Relaxed point defects in PdS (P42/m)

Each is one defect in a periodic cell, named by the atoms that it adds and removes. Nearby atoms may have rearranged, and its site needn't be the most stable one. Unless it was free, the lattice is the bulk crystal's, which may come from another functional.

One interstitial Au atom (AuPd32S32, charge +3), relaxed in HSE06:
65
Lattice="6.4741 6.4741 -6.6358 6.4741 -6.4741 -6.6358 -6.4741 6.4741 -6.6358" pbc="T T T"
Pd 6.385 6.548 -18.136
Pd 8.153 3.471 -16.59
Pd 3.236 6.486 -16.562
S 2.014 5.226 -15.055
S 4.488 7.753 -15.074
S 7.743 2.014 -14.81
S 5.228 4.488 -14.812
Pd 1.96 0.642 -13.27
Au 4.36 1.556 -13.271
Pd 9.488 1.69 -13.27
Pd 6.469 3.246 -13.271
Pd 3.465 4.827 -13.271
Pd 3.043 8.165 -13.271
Pd 0.046 9.786 -13.271
S -1.276 4.533 -11.755
S 1.272 8.494 -11.776
S -1.235 11.034 -11.8
S 1.056 2.048 -11.693
S 7.74 2.015 -11.731
S 5.226 4.489 -11.73
Pd 0.027 6.493 -11.665
S 2.063 -1.126 -11.46
Pd 6.556 -0.015 -11.461
S 2.012 5.227 -11.488
S 4.486 7.754 -11.468
S 8.517 -1.26 -11.448
S 10.885 1.283 -11.432
S 4.656 1.235 -11.082
Pd -1.6 9.556 -10.087
Pd 1.725 3.453 -9.965
Pd 8.153 3.473 -9.952
Pd 3.238 6.485 -9.981
Pd 8.199 -3.023 -9.94
Pd -1.667 3.049 -9.949
Pd 3.243 0.018 -9.825
Pd 4.874 3.082 -9.819
S -1.814 7.707 -8.823
S 2.046 5.215 -8.458
S 4.411 7.758 -8.474
S 1.952 -1.265 -8.41
S -4.409 5.351 -8.444
Pd 0.085 6.458 -8.437
Pd 6.385 6.548 -8.395
Pd -0.007 0.012 -8.284
S 4.517 1.281 -8.334
S 7.533 -4.427 -8.212
S 5.2 -1.941 -8.151
Pd 6.504 0.019 -8.232
S 1.257 1.999 -8.158
S -1.165 4.482 -8.167
S 7.748 2.022 -8.132
S 5.239 4.559 -8.106
Pd 6.403 -3.172 -6.635
Pd 3.422 -1.641 -6.635
Pd 3.022 1.67 -6.636
Pd 0.048 3.243 -6.635
Pd -2.911 4.837 -6.633
Pd 3.466 4.835 -6.634
S 1.255 1.998 -5.113
S -1.166 4.483 -5.103
Pd -0.009 0.013 -4.974
S 1.952 -1.264 -4.861
S 4.515 1.281 -4.936
Pd 3.247 0.015 -3.444
Pd -1.666 3.05 -3.321

One interstitial Au atom (AuPd32S32, charge +2, atomic moments summing to 0.9 μB), relaxed in HSE06:
65
Lattice="6.4741 6.4741 -6.6358 6.4741 -6.4741 -6.6358 -6.4741 6.4741 -6.6358" pbc="T T T"
Pd 6.363 6.543 -18.116
Pd 8.15 3.48 -16.592
Pd 3.233 6.483 -16.556
S 4.482 7.756 -15.07
S 2.011 5.22 -15.049
S 7.75 2.023 -14.812
S 5.241 4.487 -14.808
Pd 1.908 0.619 -13.272
Au 4.37 1.519 -13.27
Pd 9.492 1.697 -13.271
Pd 6.489 3.253 -13.27
Pd 3.471 4.816 -13.27
Pd 3.04 8.169 -13.271
Pd 0.05 9.788 -13.271
S 1.272 8.498 -11.773
S -1.233 11.028 -11.795
S 1.037 2.041 -11.696
S 7.748 2.023 -11.729
S -1.285 4.538 -11.75
S 5.239 4.487 -11.732
Pd 0.026 6.493 -11.67
S 2.067 -1.12 -11.461
S 2.01 5.219 -11.491
S 4.481 7.756 -11.47
S 8.53 -1.266 -11.448
Pd 6.579 -0.015 -11.441
S 10.877 1.287 -11.423
S 4.673 1.224 -11.086
Pd -1.59 9.548 -10.084
Pd 1.717 3.45 -9.966
Pd 3.232 6.483 -9.984
Pd 8.191 -3.023 -9.939
Pd -1.671 3.055 -9.942
Pd 8.15 3.48 -9.949
Pd 3.25 0.019 -9.827
Pd 4.882 3.075 -9.82
S -1.799 7.696 -8.818
S 2.059 5.207 -8.457
Pd 0.107 6.458 -8.46
S 4.405 7.76 -8.482
S 1.95 -1.254 -8.412
S -4.403 5.355 -8.443
Pd 6.366 6.543 -8.432
Pd -0.01 0.016 -8.294
S 4.516 1.284 -8.331
S 7.512 -4.432 -8.208
S 5.191 -1.937 -8.154
Pd 6.501 0.018 -8.232
S 1.256 2.002 -8.155
S -1.156 4.49 -8.17
S 7.747 2.023 -8.132
S 5.243 4.555 -8.11
Pd 6.37 -3.175 -6.633
Pd 3.415 -1.635 -6.634
Pd 3.022 1.68 -6.634
Pd 0.049 3.247 -6.633
Pd -2.893 4.837 -6.634
Pd 3.478 4.832 -6.634
S 1.254 2.003 -5.112
S -1.158 4.49 -5.098
Pd -0.012 0.017 -4.984
S 1.948 -1.254 -4.856
S 4.515 1.283 -4.937
Pd 3.251 0.019 -3.443
Pd -1.671 3.055 -3.326

One interstitial Au atom (AuPd32S32, charge +1), relaxed in HSE06:
65
Lattice="6.4741 6.4741 -6.6358 6.4741 -6.4741 -6.6358 -6.4741 6.4741 -6.6358" pbc="T T T"
Pd 8.152 3.461 -16.6
Pd 3.272 6.47 -16.565
S 2.002 5.235 -15.062
S 4.497 7.747 -15.073
S 7.756 1.982 -14.837
S 5.256 4.496 -14.778
Au 5.24 0.713 -13.272
Pd 9.498 1.633 -13.273
Pd 2.81 1.848 -13.274
Pd 6.51 3.234 -13.272
Pd 3.474 4.833 -13.273
Pd 3.039 8.148 -13.274
Pd 0.037 9.729 -13.274
S -1.282 4.529 -11.75
S 5.253 4.497 -11.768
S 1.268 8.479 -11.769
S -1.206 10.988 -11.792
S 7.753 1.98 -11.708
S 1.12 2.051 -11.745
Pd -0.008 0.021 -11.625
Pd 0.002 6.5 -11.628
S 2.006 -1.221 -11.469
S 10.945 1.243 -11.465
S 2 5.234 -11.486
S 4.495 7.747 -11.474
S 8.556 -1.282 -11.421
Pd 6.585 -0.042 -11.268
S 4.293 1.379 -11.296
Pd -1.669 3.031 -9.963
Pd 1.665 3.455 -9.966
Pd 3.271 6.47 -9.982
Pd -1.667 9.578 -10.012
Pd 8.14 -3.018 -9.946
Pd 3.179 0.009 -9.896
Pd 4.807 3.104 -9.897
Pd 8.152 3.461 -9.947
Pd 0.114 6.432 -8.632
S -2.178 7.852 -8.615
S 2.084 5.191 -8.49
S 1.967 -1.269 -8.421
S 4.474 1.283 -8.409
S -4.466 5.253 -8.441
S 4.472 7.716 -8.446
Pd 0.004 0.016 -8.277
Pd 6.479 0.025 -8.268
S 7.596 -4.422 -8.167
S 5.194 -1.945 -8.162
S -1.193 4.49 -8.206
S 1.243 2.015 -8.146
S 7.744 2.005 -8.142
S 5.27 4.515 -8.119
Pd 6.385 -3.182 -6.637
Pd 3.431 -1.638 -6.637
Pd 3.01 1.687 -6.638
Pd 0.022 3.271 -6.638
Pd -2.977 4.849 -6.636
Pd 3.489 4.828 -6.637
S 1.24 2.015 -5.129
S -1.194 4.49 -5.068
Pd 0.002 0.016 -4.99
S 1.965 -1.269 -4.854
S 4.471 1.283 -4.865
Pd 3.18 0.009 -3.379
Pd -1.671 3.03 -3.312
Pd -0.006 0.021 -1.644
